Relaxed structures: amorphous SiO2/HfO2 with an oxide layer of 75% P and 25% Mg

Each slab has the added oxide between SiO2 below and HfO2 above. Learned potentials melted, quenched and relaxed it. DFT then relaxed only its middle, for up to 12 steps.

A slab (Hf24Mg2O113P6Si24), relaxed in r2SCAN:
169
Lattice="10.5 0 0 0 10.5 0 0 0 30" pbc="T T F"
O 9.397 2.346 5.303
O 0.727 4.237 5.336
O 8.346 4.826 5.31
Si 9.644 3.925 5.705
O 1.41 1.772 5.772
O 10.32 10.194 5.794
O 6.551 6.678 5.916
O 3.377 3.662 5.98
Si 10.37 1.303 6.089
Si 1.814 3.294 6.183
O 2.364 9.515 6.298
Si 7.235 5.285 6.426
O 4.699 8.564 6.522
O 6.019 4.172 6.571
Si 0.819 9.331 6.748
O 4.219 6.012 6.841
Si 5.361 7.169 6.908
Si 4.443 4.417 6.964
O 0.429 7.787 7.077
O 9.6 4.135 7.291
Si 3.451 9.07 7.426
O 9.992 1.498 7.67
O 1.483 3.366 7.781
O 7.773 5.666 7.936
O 0.869 9.965 8.249
O 2.749 7.837 8.264
Si 0.24 4.218 8.41
Si 1.226 7.245 8.425
O 5.928 7.349 8.436
O 4.053 10.207 8.429
O 4.112 3.984 8.489
O 0.948 5.666 8.522
Si 10.428 0.563 8.924
Si 7.144 6.546 9.147
O 9.095 10.367 9.484
O 6.456 0.117 9.607
O 9.842 3.735 9.692
O 0.706 7.782 9.842
Si 4.892 10.247 9.849
O 8.21 7.548 9.872
Si 3.487 4.144 9.95
O 0.804 1.237 10.084
O 1.979 3.57 10.252
O 6.569 5.58 10.317
Si 7.856 0.276 10.433
O 3.447 5.657 10.509
O 4.599 8.877 10.689
O 8.183 1.83 10.876
O 4.467 3.286 10.883
O 4.404 0.795 10.972
Si 1.29 2.372 11.131
Si 9.143 3.165 11.065
Si 0.917 7.816 11.431
Si 8.403 8.064 11.427
O 7.808 9.587 11.569
O 8.324 4.338 11.795
Si 7.12 5.426 11.842
O 2.09 8.918 11.766
Si 4.042 2.07 11.86
O 10.464 2.803 11.955
O 1.465 6.404 12.043
O 9.933 8.138 11.967
Si 3.686 8.701 12.018
O 2.446 1.895 12.144
Si 3.029 5.957 12.062
O 7.633 6.917 12.31
O 3.935 7.204 12.544
O 5.997 4.9 12.849
O 3.355 4.72 13.04
O 4.775 2.498 13.242
O 4.194 9.677 13.243
Si 4.789 4.118 13.586
O 7.938 0.779 14.703
P 4.274 9.59 14.801
O 3.203 0.307 15.141
O 4.881 4.336 15.159
O 9.371 9.067 15.307
O 5.633 9.947 15.284
O 1.084 7.778 15.386
O 3.741 8.322 15.371
Mg 7.522 9.524 15.612
P 7.859 1.558 15.961
O 6.666 2.49 16.057
O 9.117 2.478 16.137
P 10.378 8.308 16.092
P 2.847 0.865 16.57
O 1.46 1.459 16.621
O 9.61 6.941 16.572
Mg 2.421 8.112 16.755
Hf 5.141 3.464 16.892
O 3.924 1.871 16.958
O 7.582 5.534 17.053
O 7.784 0.503 17.155
O 7.536 8.176 17.291
O 1.204 4.446 17.387
P 8.269 6.837 17.377
O 0.418 9.035 17.38
Hf 10.423 2.843 17.496
O 2.999 10.095 17.476
O 3.662 4.673 17.606
P 2.339 5.111 18.18
O 2.262 6.683 18.2
O 6.187 3.25 18.648
O 9.861 1.353 18.728
O 9.264 3.752 18.834
O 8.776 6.576 18.846
O 5.667 0.461 19.109
O 5.899 5.928 19.06
Hf 7.58 10.159 19.13
Hf 0.616 10.314 19.247
O 2.224 1.288 19.304
Hf 7.481 4.751 19.27
Hf 3.8 10.232 19.473
O 2.219 4.793 19.672
O 4.312 8.353 19.723
O 9.443 9.259 19.658
O 1.973 9.042 19.978
O 7.143 8.562 20.244
Hf 2.328 7.072 20.403
Hf 5.819 2.21 20.467
Hf 5.682 7.13 20.511
Hf 9.4 2.381 20.583
Hf 9.076 7.528 20.622
Hf 2.381 2.721 20.715
O 4.251 3.345 20.67
O 7.692 0.835 20.752
O 7.525 3.387 20.813
O 0.421 6.663 20.9
O 0.292 0.703 21.049
O 0.513 3.383 20.951
O 7.603 6.086 21.047
O 4.065 0.802 21.103
O 3.957 6.197 21.139
O 2.261 2.026 22.678
O 5.761 2.028 22.678
O 9.255 2.03 22.68
O 2.26 7.278 22.69
O 5.762 7.28 22.691
O 9.253 7.281 22.692
O 2.263 4.753 22.881
O 5.764 4.753 22.883
O 9.263 4.754 22.886
O 2.262 9.999 22.875
O 5.763 10 22.878
O 9.262 10.002 22.878
Hf 0.512 0.615 23.161
Hf 4.014 0.614 23.161
Hf 7.512 0.618 23.164
Hf 0.513 5.867 23.175
Hf 4.015 5.866 23.175
Hf 7.512 5.87 23.178
Hf 2.263 3.277 24.264
Hf 5.764 3.277 24.266
Hf 9.263 3.279 24.267
Hf 2.263 8.533 24.27
Hf 5.763 8.532 24.273
Hf 9.261 8.534 24.274
O 0.512 1.984 24.632
O 4.012 1.984 24.633
O 7.511 1.985 24.638
O 0.51 7.238 24.645
O 4.011 7.237 24.647
O 0.516 4.425 24.698
O 4.013 4.424 24.697
O 7.514 4.426 24.699
O 7.51 7.238 24.653
O 0.514 9.68 24.692
O 4.011 9.68 24.693
O 7.513 9.681 24.695

A slab (Hf24Mg2O113P6Si24), relaxed in r2SCAN:
169
Lattice="10.5 0 0 0 10.5 0 0 0 30" pbc="T T F"
O 9.19 0.723 5.284
O 6.332 1.3 5.263
O 3.861 0.31 5.426
O 1.359 10.039 5.51
O 3.289 8.157 5.69
O 3.444 5.372 5.843
Si 7.74 1.018 6.037
Si 4.929 1.329 6.117
Si 2.856 9.693 6.072
Si 10.483 0.13 6.155
O 4.402 2.863 6.197
Si 3.821 6.833 6.469
O 5.456 6.79 6.486
O 1.947 3.514 6.842
Si 3.469 4.04 6.792
O 7.414 4.981 6.756
O 7.447 10.14 6.819
O 8.003 7.577 6.852
O 0.426 1.409 7.025
O 7.867 2.301 7.024
O 9.841 3.925 6.99
O 9.927 9.384 7.028
Si 6.879 6.454 7.181
Si 0.567 2.962 7.416
Si 8.284 3.799 7.452
Si 8.409 9.022 7.457
O 5.157 0.792 7.65
O 3.045 9.826 7.703
O 3.082 6.84 7.947
O 3.98 4.497 8.297
O 5.314 8.679 8.47
Si 4.472 10.071 8.476
O 6.716 6.516 8.8
O 0.556 2.949 9.034
O 8.104 3.951 9.044
O 8.279 9.181 9.049
Si 3.424 5.806 9.139
Si 5.715 7.527 9.576
O 4.357 0.015 10.011
O 2.153 5.456 10.058
O 4.488 6.609 10.076
O 2.116 1.205 10.403
Si 0.851 2.209 10.43
Si 7.959 3.984 10.634
Si 7.926 9.006 10.608
O 10.081 1.297 10.845
O 6.506 8.239 10.785
Si 3.334 0.467 11.162
O 6.56 4.665 11.238
O 7.819 2.505 11.251
O 9.084 8.157 11.324
O 7.834 10.447 11.306
O 9.146 4.783 11.399
O 1.111 3.418 11.453
O 3.645 3.931 11.513
Si 2.172 4.656 11.477
Si 8.703 1.242 11.68
O 2.893 9.604 11.929
O 4.034 1.42 12.257
O 0.829 8.076 12.613
Si 3.931 2.945 12.777
P 6.291 4.633 12.783
O 1.954 5.544 12.782
Si 9.722 7.972 12.79
Si 9.199 4.992 13.033
Si 1.803 9.274 13.049
O 5.501 3.36 13.19
O 5.608 5.885 13.202
O 0.922 0.11 13.301
O 9.04 1.227 13.279
O 9.243 6.568 13.381
O 7.671 4.463 13.495
O 10.322 4.238 13.833
O 9.295 9.159 13.822
O 2.804 3.173 13.885
Si 9.964 0.124 14.016
O 2.514 8.883 14.473
Hf 1.66 4.671 14.595
Mg 5.176 6.442 14.965
O 6.165 8.141 15.265
O 1.764 6.673 15.398
O 3.956 4.998 15.532
O 10.299 0.399 15.571
P 2.428 7.975 15.743
O 3.965 7.714 16.042
O 4.809 10.2 16.151
O 0.652 4.07 16.299
P 5.293 8.789 16.302
O 3.916 2.646 16.379
P 4.043 4.096 16.783
O 1.885 8.732 16.911
P 10.03 0.44 17.11
O 9.354 1.812 17.305
Mg 4.233 1.111 17.429
O 5.357 4.345 17.549
O 8.312 4.893 17.517
O 9.104 9.805 17.476
Hf 9.949 3.674 17.665
O 2.867 4.526 17.705
O 5.709 8.464 17.716
O 0.832 0.371 17.903
O 8.026 7.195 18.57
P 8.238 5.72 18.824
O 3.805 10.4 18.926
Hf 1.952 9.291 18.997
O 6.899 2.131 19.111
O 3.907 2.453 19.171
O 0.576 3.005 19.189
O 3.437 7.891 19.208
O 0.297 8.161 19.208
O 9.658 5.458 19.443
Hf 8.846 8.932 19.373
Hf 5.747 3.702 19.512
Hf 2.43 3.899 19.574
Hf 5.243 9.067 19.64
O 7.101 9.82 19.612
O 7.156 5.15 19.735
O 4.19 4.908 20.188
O 9.335 0.213 20.28
O 1.794 0.213 20.488
O 1.729 5.514 20.473
Hf 7.27 1.118 20.734
Hf 3.671 1.187 20.767
Hf 0.157 1.621 20.755
Hf 3.535 6.679 20.818
Hf 0.214 6.834 20.784
O 5.306 0.085 21.035
O 5.223 7.78 21.15
O 8.9 2.508 21.245
O 5.495 2.629 21.249
O 2.082 2.662 21.234
O 9.054 7.934 21.162
O 1.885 7.939 21.274
O 0.177 1.432 22.885
O 3.674 1.433 22.886
O 7.176 1.433 22.886
O 0.177 6.683 22.889
O 3.675 6.683 22.89
O 7.173 6.684 22.89
O 0.174 3.954 23.078
O 3.675 3.955 23.082
O 7.176 3.955 23.08
O 0.175 9.204 23.08
O 3.678 9.207 23.079
O 7.174 9.204 23.083
Hf 1.924 2.837 23.37
Hf 5.425 2.838 23.37
Hf 8.925 2.837 23.37
Hf 1.926 8.087 23.373
Hf 5.424 8.086 23.376
Hf 8.925 8.087 23.374
Hf 0.176 0.172 24.466
Hf 3.676 0.172 24.468
Hf 7.176 0.17 24.469
Hf 0.175 5.42 24.468
Hf 3.674 5.421 24.471
Hf 7.175 5.421 24.469
O 1.924 1.461 24.843
O 5.426 1.455 24.837
O 8.925 1.457 24.839
O 1.925 6.711 24.846
O 5.422 6.706 24.845
O 8.925 6.708 24.843
O 1.922 4.269 24.897
O 5.426 4.266 24.899
O 8.925 4.267 24.897
O 1.926 9.521 24.896
O 5.424 9.515 24.904
O 8.926 9.517 24.901

A slab (Hf24Mg2O113P6Si24), relaxed in r2SCAN:
169
Lattice="10.5 0 0 0 10.5 0 0 0 30" pbc="T T F"
O 3.067 4.83 5.335
O 4.667 7.1 5.403
O 5.625 4.54 5.455
O 2.52 8.545 5.53
O 5.421 1.825 5.716
O 1.335 2.779 5.745
Si 4.436 5.567 5.849
O 4.965 9.688 5.848
O 0.708 10.421 5.787
O 0.04 7.7 5.865
O 9.241 5.176 5.975
Si 4.02 8.399 6.139
O 3.071 0.876 6.236
O 7.597 3.036 6.214
Si 1.106 8.886 6.247
Si 5.995 3.208 6.32
Si 1.522 1.25 6.35
Si 2.011 4.146 6.377
Si 4.64 0.647 6.481
Si 10.241 6.297 6.643
O 1.077 5.396 6.831
Si 8.636 4.002 6.945
O 4.352 5.691 7.47
O 9.753 3.099 7.686
O 2.792 3.655 7.73
O 5.402 3.393 7.844
O 3.855 8.33 7.769
O 1.115 1.322 7.895
O 1.316 8.785 7.874
O 5.012 0.699 8.066
O 7.817 4.798 8.101
O 9.558 6.74 8.062
Si 4.153 4.334 8.329
Si 10.461 2.067 8.704
Si 2.661 8.774 8.791
Si 8.626 5.834 9.031
O 2.962 10.233 9.411
Si 4.303 0.643 9.491
O 9.58 0.886 9.486
O 0.628 2.892 9.932
O 4.163 4.768 9.857
O 7.596 6.727 9.906
O 2.592 7.747 10.03
O 3.841 2.067 10.123
O 9.569 5.035 10.054
O 5.355 10.496 10.533
Si 9.601 0.317 11.032
O 10.376 9.391 11.294
Si 4.442 5.091 11.41
Si 7.223 6.607 11.492
O 8.117 0.038 11.597
Si 0.6 2.798 11.551
Si 9.739 5.376 11.625
Si 3.05 7.686 11.592
Si 3.596 2.334 11.726
O 5.798 5.909 11.652
O 0.021 6.777 11.739
O 10.278 1.467 11.947
O 3.299 6.12 11.934
O 4.296 8.647 11.935
Si 4.835 10.165 12.043
O 2.096 2.715 12.094
O 7.322 8.083 12.12
O 4.474 3.644 12.157
O 8.262 5.609 12.23
O 10.474 4.11 12.262
Si 0.353 8.232 12.321
O 3.897 0.92 12.471
O 1.929 8.31 12.549
Si 7.467 9.574 12.72
O 6.034 10.163 13.097
O 10.335 8.34 13.856
O 8.284 9.572 14.127
O 8.312 7.123 14.694
P 9.094 8.414 14.798
O 10.017 1.321 15.851
O 9.525 8.711 16.192
Mg 7.705 6.294 16.3
O 8.071 4.443 16.692
O 5.777 8.513 16.659
O 1.752 2.091 16.803
P 0.223 1.458 17.118
O 3.26 3.932 17.247
O 5.712 4.144 17.165
P 7.236 3.815 17.763
O 0.567 0.183 17.933
P 2.76 2.548 17.868
O 4.29 6.125 17.936
O 7.288 2.315 17.974
P 4.479 4.644 17.975
O 7.404 7.185 18.017
P 6.442 8.521 17.964
O 3.946 1.65 18.094
Mg 9.455 9.405 18.058
O 10.199 2.389 18.233
O 7.429 9.674 18.303
O 7.283 4.555 19.087
O 2.114 2.84 19.235
O 5.546 8.284 19.249
O 4.511 4.095 19.388
O 9.556 7.992 19.598
Hf 7.482 1.169 19.726
O 9.31 0.078 19.758
O 2.232 5.576 19.832
O 2.226 8.09 19.76
O 5.663 0.185 19.867
O 9.545 5.474 19.92
Hf 7.78 6.517 19.936
Hf 0.414 1.423 20.001
Hf 3.945 6.809 19.994
O 2.321 0.489 20.119
Hf 4.189 1.492 20.252
Hf 0.639 6.827 20.268
O 5.831 6.119 20.383
O 8.894 2.405 20.571
O 6.169 2.47 20.619
Hf 2.321 4.162 21.299
Hf 5.68 4.287 21.291
O 7.554 8.059 21.289
Hf 5.824 9.283 21.311
Hf 9.293 9.29 21.34
Hf 2.308 9.406 21.345
O 0.714 2.936 21.358
Hf 9.45 4.079 21.385
O 4.095 8.208 21.461
O 3.883 2.944 21.597
O 7.549 0.092 21.727
O 0.551 8.164 21.724
O 0.432 0.172 21.776
O 7.629 5.089 21.765
O 3.929 5.497 21.789
O 4.116 0.164 21.853
O 0.626 5.445 21.864
O 5.798 4.248 23.468
O 9.297 4.249 23.466
O 2.3 4.25 23.466
O 2.299 9.501 23.465
O 5.798 9.499 23.466
O 9.299 9.5 23.463
O 2.3 1.527 23.659
O 5.8 1.526 23.66
O 9.299 1.526 23.659
O 2.3 6.777 23.66
O 5.799 6.775 23.663
O 9.3 6.776 23.659
Hf 0.55 0.414 23.948
Hf 4.049 0.414 23.95
Hf 7.549 0.413 23.948
Hf 0.55 5.663 23.95
Hf 4.048 5.663 23.952
Hf 7.549 5.662 23.951
Hf 2.3 2.998 25.049
Hf 9.3 2.998 25.049
Hf 2.3 8.25 25.049
Hf 9.3 8.249 25.047
Hf 5.8 2.998 25.05
Hf 5.801 8.249 25.05
O 0.549 4.292 25.422
O 4.047 4.293 25.426
O 7.549 4.294 25.425
O 0.548 9.543 25.42
O 4.047 9.544 25.423
O 7.55 9.544 25.422
O 0.549 1.851 25.473
O 4.05 1.851 25.474
O 7.55 1.853 25.474
O 0.55 7.102 25.474
O 4.049 7.102 25.475
O 7.551 7.104 25.473

A slab (Hf24Mg2O113P6Si24), relaxed in r2SCAN:
169
Lattice="10.5 0 0 0 10.5 0 0 0 30" pbc="T T F"
O 4.816 9.271 5.361
O 5.303 1.534 5.487
O 2.946 6.941 5.584
O 7.318 10.379 5.572
O 1.127 8.597 5.675
O 5.71 4.229 5.788
Si 5.718 0.02 5.934
O 1.994 0.681 6.004
O 5.503 6.865 6.069
Si 4.252 7.87 6.077
O 0.053 6.23 6.151
O 3.381 3.003 6.335
O 7.854 5.862 6.287
Si 1.434 7.113 6.27
O 9.991 10.393 6.278
O 0.699 2.908 6.444
Si 5.011 2.874 6.369
Si 1.025 9.971 6.503
Si 8.499 0.38 6.584
O 8.59 2.023 6.562
Si 6.28 5.552 6.575
Si 2.096 2.129 6.76
Si 9.253 5.872 7.119
Si 9.8 2.844 7.291
O 3.852 8.416 7.543
O 5.594 0.103 7.558
O 9.397 4.352 7.658
O 5.571 2.79 7.914
O 1.685 7.072 7.889
O 1.512 9.627 8.033
O 8.112 10.235 8.027
O 6.005 5.307 8.176
O 2.183 1.842 8.365
O 9.069 6.907 8.382
Si 2.499 8.381 8.425
O 10.091 1.973 8.628
Si 6.66 10.375 8.739
Si 5.738 3.947 9.052
Si 1.048 2.377 9.372
O 6.189 8.96 9.393
O 1.512 3.918 9.684
O 4.225 3.969 9.677
O 2.969 8.678 9.928
O 6.837 0.906 9.951
O 3.104 6.18 9.966
Si 9.068 6.719 10.064
O 6.674 3.629 10.325
Si 2.881 4.581 10.35
O 9.216 5.188 10.62
O 1.012 1.553 10.729
O 7.667 7.29 10.698
O 10.325 7.466 10.831
Si 6.417 8.322 10.85
Si 3.41 7.463 10.878
O 9.109 0.344 11.328
O 4.996 7.581 11.329
Si 7.494 0.534 11.391
O 0.957 9.622 11.49
Si 0.197 0.51 11.606
O 6.851 9.575 11.835
O 2.798 4.575 11.929
Si 0.801 8.105 11.949
Si 6.554 3.327 11.959
O 2.315 7.5 12.118
Si 9.105 4.729 12.192
O 7.136 1.812 12.298
O 9.714 3.21 12.452
O 7.547 4.471 12.592
O 5.188 3.531 12.693
Mg 4.276 5.112 12.987
O 0.455 1.012 13.133
O 9.676 5.767 13.241
O 0.168 8.278 13.504
Si 10.373 2.407 13.665
O 1.108 3.49 14.038
O 5.525 6.991 14.243
O 3.2 4.857 14.683
Mg 8.783 5.865 14.895
O 2.997 2.275 14.97
P 2.257 3.69 14.966
P 0.39 8.117 15.019
O 9.704 1.944 15.06
O 1.519 7.108 15.23
O 0.673 9.513 15.643
P 5.828 7.036 15.693
O 9.614 7.567 15.703
O 7.303 6.612 16.029
O 9.44 4.512 16.13
O 4.027 0.196 16.176
P 3.42 1.523 16.323
O 1.788 4.112 16.385
Hf 10.089 0.575 16.46
Hf 2.814 6.123 16.496
O 4.789 6.178 16.489
O 5.827 8.393 16.516
O 8.582 9.97 16.73
O 4.505 2.62 16.799
O 2.196 1.702 17.23
Hf 8.16 8.104 17.445
P 9.448 3.977 17.512
O 2.557 7.792 17.522
O 10.178 2.581 17.67
O 8.132 4.041 18.218
P 5.076 2.777 18.264
O 5.666 4.131 18.274
O 2.909 5.156 18.321
Hf 4.891 9.058 18.264
O 0.044 4.809 18.375
O 0.19 10.463 18.36
Hf 1.715 3.472 18.518
O 5.97 1.605 18.572
O 9.991 7.68 18.649
O 6.844 9.432 18.647
O 3.138 10.027 18.632
O 7.327 6.797 18.754
Hf 1.361 8.784 18.775
O 3.789 2.637 19.168
O 4.552 7.568 19.422
Hf 6.965 5.157 19.6
O 8.458 1.859 19.87
O 1.417 2.074 19.932
Hf 7.046 0.444 19.999
Hf 10.447 6.1 20.036
Hf 3.123 0.809 20.114
Hf 10.152 0.936 20.072
Hf 3.42 6.102 20.069
O 1.643 7.321 20.142
O 1.566 4.771 20.445
O 5.02 10.359 20.422
O 5.079 4.995 20.564
O 8.752 5.05 20.555
O 8.737 9.947 20.564
O 1.525 10.05 20.555
O 3.359 0.776 22.164
O 6.855 0.772 22.165
O 10.36 0.771 22.17
O 3.361 6.026 22.171
O 6.857 6.022 22.174
O 10.356 6.022 22.174
O 3.354 3.499 22.366
O 6.855 3.498 22.365
O 10.36 3.495 22.365
O 6.858 8.745 22.364
O 10.356 8.746 22.361
O 3.355 8.75 22.369
Hf 1.607 4.61 22.658
Hf 5.106 4.612 22.659
Hf 8.609 4.612 22.656
Hf 1.605 9.862 22.651
Hf 5.108 9.86 22.652
Hf 8.606 9.861 22.651
Hf 6.855 2.025 23.749
Hf 3.356 2.023 23.751
Hf 10.357 2.025 23.752
Hf 3.356 7.276 23.756
Hf 6.858 7.274 23.756
Hf 10.357 7.278 23.753
O 1.614 0.73 24.124
O 5.108 0.73 24.123
O 8.6 0.733 24.121
O 1.613 5.982 24.128
O 5.107 5.979 24.133
O 8.608 5.982 24.129
O 1.605 3.17 24.184
O 5.102 3.17 24.18
O 8.608 3.172 24.176
O 1.602 8.423 24.178
O 5.108 8.419 24.177
O 8.607 8.423 24.177

A slab (Hf24Mg2O113P6Si24), relaxed in r2SCAN:
169
Lattice="10.5 0 0 0 10.5 0 0 0 30" pbc="T T F"
O 3.835 1.949 5.341
O 5.42 7.312 5.34
O 4.566 9.791 5.423
O 7.179 9.641 5.501
O 4.214 4.76 5.588
O 2.009 0.063 5.774
O 0.617 8.298 5.831
O 9.753 10.49 5.833
O 2.869 7.014 5.879
Si 5.799 8.831 5.906
Si 3.579 0.453 5.984
O 0.619 5.64 5.967
Si 4.319 6.324 6.083
O 7.817 1.751 6.19
Si 3.627 3.347 6.187
Si 8.202 0.136 6.313
Si 0.658 9.84 6.329
O 2.006 3.444 6.364
Si 1.352 7.005 6.427
O 9.778 3.491 6.475
Si 0.667 4.243 6.797
Si 8.435 2.931 7.175
O 5.976 8.555 7.499
O 3.978 0.544 7.562
O 4.425 3.103 7.583
O 7.401 4.099 7.698
O 4.625 6.351 7.686
O 0.725 9.852 7.938
O 8.092 10.269 7.908
O 1.272 7.04 8.061
Si 4.677 1.736 8.421
O 0.771 4.534 8.396
O 8.822 2.155 8.542
Si 5.634 7.336 8.512
O 6.238 1.427 8.745
O 9.255 5.898 8.782
Si 7.836 5.109 8.95
Si 7.788 0.97 8.956
Si 0.371 5.981 8.968
O 6.863 6.361 8.962
Si 1.226 9.807 9.52
O 3.913 2.169 9.766
O 4.899 7.817 9.864
O 2.349 8.679 9.935
O 1.844 0.675 10.208
O 7.771 4.235 10.339
O 7.842 0.354 10.387
O 10.355 9.534 10.367
O 0.698 6.176 10.515
O 4.307 10.268 10.451
Si 3.346 1.042 10.741
Si 3.836 8.736 10.656
Si 7.443 3.529 11.764
Si 7.703 0.613 11.947
O 5.879 3.126 11.902
Si 10.045 9.366 11.938
O 8.29 2.155 12.106
Si 0.666 6.411 12.1
O 3.788 8.477 12.244
O 3.698 1.545 12.251
O 0.051 7.895 12.378
O 8.453 9.674 12.355
O 6.228 0.651 12.583
O 2.115 6.007 12.644
O 0.228 0.056 12.828
Si 5.2 1.911 12.773
O 10.076 5.384 12.793
O 7.737 4.65 12.918
P 8.817 5.432 13.707
Si 4.468 8.281 13.754
O 3.877 4.224 13.919
O 5.975 8.658 13.867
Si 3.004 5.631 13.983
O 8.387 6.799 14.048
O 4.145 6.743 14.114
Mg 7.808 8.655 14.221
O 5.192 2.265 14.361
P 0.071 10.449 14.427
O 1.152 9.271 14.589
O 9.253 9.826 14.795
O 9.096 4.515 14.926
O 3.579 9.169 14.868
O 0.429 1.23 15.06
P 4.165 3.214 15.116
O 2.006 5.441 15.176
O 2.951 2.454 15.478
P 2.276 9.116 15.709
O 4.876 3.861 16.298
O 2.002 7.843 16.437
P 9.589 4.701 16.472
Mg 1.422 2.167 16.629
O 0.315 3.832 16.646
O 2.081 10.31 16.602
O 10.081 6.122 16.663
Hf 1.681 5.743 17.116
O 8.401 4.298 17.3
O 3.715 6.242 17.536
O 9.412 0.777 17.679
O 2.462 4.022 18.034
Hf 0.437 10.093 18.047
O 9.801 8.486 18.154
Hf 4.298 4.451 18.298
O 4.813 8.991 18.29
O 1.488 1.535 18.517
O 1.653 6.496 18.997
O 7.045 2.526 19.125
O 2.083 9.164 19.119
O 7.226 6.139 19.157
Hf 3.447 7.596 19.173
O 7.199 9.273 19.255
Hf 8.261 4.272 19.41
Hf 8.726 1.187 19.483
P 5.685 9.366 19.511
Hf 8.758 7.631 19.603
O 4.201 2.88 19.807
O 9.622 2.883 19.829
O 9.667 5.667 19.849
O 4.43 5.745 19.889
O 10.248 10.441 20.022
O 5.306 0.249 20.061
Hf 2.194 2.437 20.099
O 5.153 8.194 20.465
Hf 5.985 2.103 20.772
Hf 0.916 6.058 20.809
Hf 6.14 6.262 20.869
O 10.325 7.882 20.882
Hf 1.224 9.425 20.905
O 1.873 4.247 21.068
O 7.013 4.275 21.097
O 2.243 0.775 21.228
O 7.589 1.005 21.229
O 2.393 7.627 21.223
O 7.606 7.552 21.315
O 0.992 2.484 22.931
O 6.237 2.5 22.93
O 0.995 5.987 22.932
O 6.24 5.99 22.93
O 0.988 9.493 22.925
O 6.239 9.487 22.923
O 3.516 2.494 23.129
O 8.765 2.493 23.124
O 3.519 5.991 23.125
O 8.771 5.988 23.119
O 3.516 9.492 23.118
O 8.762 9.489 23.129
Hf 2.401 0.741 23.412
Hf 7.653 0.742 23.411
Hf 2.403 4.242 23.417
Hf 7.649 4.242 23.415
Hf 2.403 7.742 23.409
Hf 7.652 7.737 23.411
Hf 4.987 2.493 24.515
Hf 10.237 2.489 24.513
Hf 4.988 5.992 24.515
Hf 10.236 5.987 24.512
Hf 4.987 9.491 24.506
Hf 10.239 9.488 24.51
O 1.03 0.737 24.885
O 3.839 0.74 24.937
O 6.279 0.743 24.878
O 9.09 0.742 24.939
O 1.03 4.237 24.887
O 3.839 4.245 24.946
O 6.281 4.244 24.889
O 9.089 4.242 24.941
O 1.03 7.744 24.879
O 3.84 7.745 24.936
O 6.28 7.742 24.882
O 9.09 7.734 24.939
